Relaxed crystal structures

K2ZrTe3 (C2/m), relaxed in r2SCAN+rVV10:
{"group": "C2/m", "cell": {"a": 7.744, "b": 13.431, "c": 8.447, "beta": 108.08}, "sites": [["Zr", "4g", 0, 0.17, 0], ["K", "2b", 0, 0.5, 0], ["K", "2c", 0, 0, 0.5], ["K", "4h", 0, 0.6502, 0.5], ["Te", "4i", 0.1932, 0, 0.2018], ["Te", "8j", 0.2593, 0.312, 0.2103]]}

K3NaZr2Te6 (C2/m), relaxed in r2SCAN+rVV10:
{"group": "C2/m", "cell": {"a": 7.573, "b": 13.127, "c": 8.424, "beta": 107.48}, "sites": [["Zr", "4g", 0, 0.1691, 0], ["Na", "2b", 0, 0.5, 0], ["K", "2c", 0, 0, 0.5], ["K", "4h", 0, 0.6557, 0.5], ["Te", "4i", 0.2089, 0, 0.2005], ["Te", "8j", 0.2492, 0.3204, 0.2069]]}

K2TiTe3 (C2/m), relaxed in r2SCAN+rVV10:
{"group": "C2/m", "cell": {"a": 7.573, "b": 13.12, "c": 8.448, "beta": 107.93}, "sites": [["Ti", "4g", 0, 0.1699, 0], ["K", "2b", 0, 0.5, 0], ["K", "2c", 0, 0, 0.5], ["K", "4h", 0, 0.6469, 0.5], ["Te", "4i", 0.1788, 0, 0.1919], ["Te", "8j", 0.2631, 0.3055, 0.2004]]}

Rb2Te3 (Cmc21), relaxed in r2SCAN+rVV10:
{"group": "Cmc2_1", "cell": {"a": 8.504, "b": 11.482, "c": 8.305}, "sites": [["Rb", "4a", 0, 0.0848, 0.14], ["Rb", "4a", 0, 0.5942, 0.8547], ["Te", "4a", 0, 0.281, 0.7844], ["Te", "8b", 0.2511, 0.3391, -0.0085]]}

Rb2ZrTe3 (P21/c), relaxed in r2SCAN:
{"group": "P2_1/c", "cell": {"a": 10.213, "b": 14.708, "c": 7.073, "beta": 115.79}, "sites": [["Zr", "4e", 0.2061, 0.2505, 0.0684], ["Te", "4e", 0.2242, 0.0902, 0.3112], ["Te", "4e", -0.0273, 0.3108, 0.1513], ["Te", "4e", 0.4146, 0.3456, 0.4299], ["Rb", "4e", 0.8426, 0.0386, 0.1817], ["Rb", "4e", 0.6052, 0.1354, 0.5565]]}

Rb2HfTe3 (P21/c), relaxed in r2SCAN+rVV10:
{"group": "P2_1/c", "cell": {"a": 10.087, "b": 14.68, "c": 6.978, "beta": 118.21}, "sites": [["Hf", "4e", 0.2086, 0.2499, 0.0748], ["Te", "4e", 0.2221, 0.091, 0.3198], ["Te", "4e", -0.0288, 0.311, 0.1454], ["Te", "4e", 0.4238, 0.3435, 0.4567], ["Rb", "4e", 0.8335, 0.0347, 0.1863], ["Rb", "4e", 0.6159, 0.1358, 0.5979]]}

Rb2HfTe3 (P21/c), relaxed in r2SCANh:
{"group": "P2_1/c", "cell": {"a": 10.144, "b": 14.691, "c": 7.067, "beta": 116.13}, "sites": [["Hf", "4e", 0.2069, 0.2508, 0.058], ["Te", "4e", 0.2218, 0.0925, 0.3039], ["Te", "4e", -0.0225, 0.313, 0.1487], ["Te", "4e", 0.4165, 0.3432, 0.4262], ["Rb", "4e", 0.839, 0.0385, 0.1786], ["Rb", "4e", 0.6072, 0.134, 0.5522]]}

Cs2HfTe3 (P21/c), relaxed in r2SCAN+rVV10:
{"group": "P2_1/c", "cell": {"a": 10.365, "b": 14.653, "c": 6.894, "beta": 111.3}, "sites": [["Hf", "4e", 0.2012, 0.252, 0.1463], ["Te", "4e", 0.2195, 0.0924, 0.3872], ["Te", "4e", -0.017, 0.3176, 0.2603], ["Te", "4e", 0.4008, 0.3454, 0.49], ["Cs", "4e", 0.8426, 0.0547, 0.1834], ["Cs", "4e", 0.5963, 0.1304, 0.6005]]}

Rb2HfTe3 (C2/c), relaxed in r2SCAN+rVV10:
{"group": "C2/c", "cell": {"a": 13.191, "b": 9.66, "c": 7.698, "beta": 95.62}, "sites": [["Rb", "8f", 0.1541, 0.1709, 0.1946], ["Hf", "4e", 0, 0.5828, 0.25], ["Te", "4e", 0, 0.8593, 0.25], ["Te", "8f", 0.1462, 0.4683, 0.4993]]}

Rb2HfTe3 (C2/m), relaxed in r2SCAN+rVV10:
{"group": "C2/m", "cell": {"a": 7.833, "b": 13.565, "c": 8.812, "beta": 107.68}, "sites": [["Hf", "4g", 0, 0.1691, 0], ["Rb", "2b", 0, 0.5, 0], ["Rb", "2c", 0, 0, 0.5], ["Rb", "4h", 0, 0.6468, 0.5], ["Te", "4i", 0.1786, 0, 0.1911], ["Te", "8j", 0.2627, 0.3057, 0.1993]]}
